Relaxed structures: Fm-3m NaBr(100) on F-43m CuBr(110)

4 cells of NaBr(100) on 3 of CuBr(110), with [001] along [001]; the film is strained by +1.3% and −4.5% in the plane and +0.9% along its normal. The learned potential PET-MAD placed the film on the substrate, for up to three pairs of terminations. DFT then relaxed up to 6 Å on each side of the interface, with the rest of the substrate held and the rest of the film rigid, and the same atoms of each slab alone.

The interface (64 Br, 36 Cu and 28 Na atoms), relaxed in r2SCAN+rVV10:
128
Lattice="0 5.6236 0 -11.9295 0 0 0 0 57.6" pbc="T T F"
Br -11.907 3.847 7.245
Br -7.931 3.847 7.245
Br -3.954 3.847 7.245
Cu -9.917 3.304 8.51
Cu -5.941 3.304 8.51
Cu -1.964 3.304 8.51
Cu -11.912 5.019 9.288
Cu -7.935 5.019 9.288
Cu -3.959 5.019 9.288
Br -9.926 1.003 9.389
Br -5.949 1.003 9.389
Br -1.973 1.003 9.389
Cu -9.937 2.685 11.069
Cu -5.96 2.685 11.069
Cu -1.984 2.685 11.069
Br -11.924 4.041 11.492
Br -7.948 4.041 11.492
Br -3.971 4.041 11.492
Cu -7.953 0 13.323
Cu -3.977 0 13.323
Cu 0 0 13.323
Br -9.941 1.406 13.323
Br -5.965 1.406 13.323
Br -1.988 1.406 13.323
Cu -9.941 2.812 15.311
Cu -5.965 2.812 15.311
Cu -1.988 2.812 15.311
Br -7.953 4.218 15.311
Br -3.977 4.218 15.311
Br 0 4.218 15.311
Cu -7.953 0 17.299
Cu -3.977 0 17.299
Cu 0 0 17.299
Br -9.941 1.406 17.299
Br -5.965 1.406 17.299
Br -1.988 1.406 17.299
Cu -9.941 2.812 19.288
Cu -5.965 2.812 19.288
Cu -1.988 2.812 19.288
Br -7.953 4.218 19.288
Br -3.977 4.218 19.288
Br 0 4.218 19.288
Cu -7.953 0 21.276
Cu -3.977 0 21.276
Cu 0 0 21.276
Br -9.941 1.406 21.276
Br -5.965 1.406 21.276
Br -1.988 1.406 21.276
Cu -9.941 2.812 23.264
Cu -5.965 2.812 23.264
Cu -1.988 2.812 23.264
Br -7.953 4.218 23.264
Br -3.977 4.218 23.264
Br 0 4.218 23.264
Br -9.951 1.254 25.098
Br -5.906 1.268 25.146
Br -2.062 1.27 25.148
Cu -3.981 5.372 25.443
Cu -7.905 5.59 25.488
Cu -0.065 5.586 25.487
Br -11.89 3.943 27.226
Br -8.038 3.946 27.224
Cu -9.968 2.258 27.265
Cu -6.142 2.402 27.278
Cu -1.87 2.41 27.284
Br -4 3.853 27.279
Cu -7.965 0.657 28.028
Cu -0.024 0.655 28.028
Br -5.926 1.092 29.241
Br -2.065 1.083 29.239
Cu -3.997 5.173 29.305
Br -9.96 1.151 29.355
Br -4.016 4.449 31.664
Na -4.019 1.65 32.294
Br -9.986 4.494 32.429
Na -7.058 4.521 32.374
Na -0.983 4.521 32.379
Na -9.986 1.689 32.481
Br -7.005 1.711 32.6
Br -1.038 1.712 32.605
Br -4.023 1.688 35.333
Na -7.02 1.698 35.449
Na -9.985 4.502 35.371
Br -6.958 4.51 35.429
Br -1.087 4.51 35.431
Br -9.987 1.69 35.478
Na -1.025 1.698 35.451
Na -4.022 4.499 35.486
Na -9.987 1.694 38.401
Br -7.005 1.694 38.401
Na -4.022 1.694 38.401
Br -1.04 1.694 38.401
Br -9.987 4.505 38.401
Na -7.005 4.505 38.401
Br -4.022 4.505 38.401
Na -1.04 4.505 38.401
Br -9.987 1.694 41.373
Na -7.005 1.694 41.373
Br -4.022 1.694 41.373
Na -1.04 1.694 41.373
Na -9.987 4.505 41.373
Br -7.005 4.505 41.373
Na -4.022 4.505 41.373
Br -1.04 4.505 41.373
Na -9.987 1.694 44.345
Br -7.005 1.694 44.345
Na -4.022 1.694 44.345
Br -1.04 1.694 44.345
Br -9.987 4.505 44.345
Na -7.005 4.505 44.345
Br -4.022 4.505 44.345
Na -1.04 4.505 44.345
Br -9.984 1.696 47.298
Na -6.992 1.698 47.336
Br -4.02 1.696 47.298
Na -1.027 1.698 47.336
Na -9.974 4.51 47.336
Br -7.002 4.508 47.298
Na -4.01 4.51 47.336
Br -1.037 4.508 47.298
Na -9.98 1.695 50.213
Na -4.016 1.695 50.213
Na -6.998 4.507 50.213
Na -1.033 4.507 50.213
Br -6.998 1.694 50.357
Br -1.034 1.694 50.357
Br -9.981 4.506 50.357
Br -4.016 4.506 50.357

The strained slab of Fm-3m NaBr(100) alone (28 Br and 28 Na atoms), relaxed in r2SCAN+rVV10:
56
Lattice="0 5.6236 0 -11.9295 0 0 0 0 32" pbc="T T F"
Br -7.002 1.693 7.016
Br -1.036 1.684 7.029
Br -9.985 4.497 7.03
Br -4.012 4.503 7.033
Na -9.974 1.686 7.173
Na -4.016 1.69 7.172
Na -7.004 4.507 7.174
Na -1.038 4.495 7.165
Na -7 1.691 10.028
Na -1.037 1.688 10.025
Na -9.988 4.497 10.033
Na -4.022 4.505 10.03
Br -9.987 1.687 10.077
Br -4.022 1.691 10.077
Br -7.005 4.502 10.076
Br -1.034 4.501 10.075
Na -9.992 1.691 13.028
Br -7.009 1.691 13.028
Na -4.027 1.691 13.028
Br -1.044 1.691 13.028
Br -9.992 4.503 13.028
Na -7.009 4.503 13.028
Br -4.027 4.503 13.028
Na -1.044 4.503 13.028
Br -9.992 1.691 16
Na -7.009 1.691 16
Br -4.027 1.691 16
Na -1.044 1.691 16
Na -9.992 4.503 16
Br -7.009 4.503 16
Na -4.027 4.503 16
Br -1.044 4.503 16
Na -9.992 1.691 18.972
Br -7.009 1.691 18.972
Na -4.027 1.691 18.972
Br -1.044 1.691 18.972
Br -9.992 4.503 18.972
Na -7.009 4.503 18.972
Br -4.027 4.503 18.972
Na -1.044 4.503 18.972
Br -9.989 1.693 21.925
Br -4.024 1.693 21.925
Br -7.006 4.505 21.925
Br -1.042 4.505 21.925
Na -6.997 1.695 21.963
Na -1.032 1.695 21.963
Na -9.979 4.507 21.963
Na -4.014 4.507 21.963
Na -9.985 1.692 24.84
Na -4.02 1.692 24.84
Na -7.002 4.504 24.84
Na -1.038 4.504 24.84
Br -7.003 1.692 24.984
Br -1.038 1.692 24.984
Br -9.985 4.503 24.984
Br -4.021 4.503 24.984
